Relaxed point defects in SnGe7Te8 (R3m)

Each is one defect in a periodic cell, named by the atoms that it adds and removes. Nearby atoms may have rearranged, and its site needn't be the most stable one. Unless it was free, the lattice is the bulk crystal's, which may come from another functional.

One interstitial Ni atom (Ge28NiSn4Te32), loosely relaxed in r2SCAN+rVV10:
65
Lattice="-8.4153 -4.8586 7.2788 0 9.7171 7.2788 -8.4153 4.8586 -7.2788" pbc="T T T"
Te -8.418 7.204 -5.206
Ge -8.41 2.587 -3.699
Te -8.417 4.705 -1.682
Te -4.196 4.671 -1.651
Te -10.467 8.38 -1.742
Te -6.373 8.387 -1.745
Te -12.636 4.674 -1.65
Te -8.418 11.955 -1.648
Ge -12.599 0.159 -0.085
Ge -4.221 0.158 -0.089
Ge -10.518 3.801 -0.069
Ge -6.306 3.799 -0.068
Ge -8.413 7.463 -0.105
Sn -8.414 0.089 0.017
Te -10.522 5.898 1.938
Te -6.312 5.894 1.938
Te -4.215 2.25 1.959
Te -12.616 2.251 1.963
Te -8.42 2.356 2.04
Te -14.729 5.899 2.013
Te -2.101 5.9 2.007
Te -8.415 9.55 1.96
Te -4.206 9.647 2.048
Te -10.532 13.171 1.987
Te -6.296 13.177 1.987
Te -12.632 9.646 2.055
Ge -8.413 4.996 3.533
Ge -12.621 -2.307 3.612
Ge -8.411 -2.313 3.625
Ge -4.191 -2.305 3.617
Ge -14.715 1.39 3.599
Ge -10.502 1.364 3.574
Ge -6.327 1.366 3.569
Ge -2.11 1.387 3.6
Ge -12.605 5.006 3.569
Ge -4.217 5.003 3.562
Ge -10.53 8.682 3.576
Ge -6.289 8.679 3.58
Ge -14.59 8.637 3.718
Ge -2.232 8.641 3.702
Te -10.403 3.511 5.542
Te -6.436 3.526 5.539
Te -10.578 10.794 5.533
Te -6.255 10.792 5.533
Te -8.416 -0.17 5.636
Te -12.617 7.111 5.592
Te -8.415 7.115 5.58
Te -4.21 7.107 5.587
Te -14.642 10.82 5.583
Te -2.185 10.823 5.578
Ni -8.374 4.992 7.047
Ge -10.505 -1.055 7.25
Ge -14.712 6.238 7.224
Ge -2.109 6.231 7.226
Sn -8.414 -4.77 7.298
Ge -6.317 -1.055 7.253
Sn -12.6 2.531 7.264
Sn -4.233 2.534 7.266
Ge -8.413 2.561 7.262
Ge -10.483 6.222 7.333
Ge -6.313 6.24 7.349
Te -10.51 8.33 9.309
Te -6.317 8.342 9.318
Te -8.41 4.698 9.51
Ge -8.41 0.123 10.888
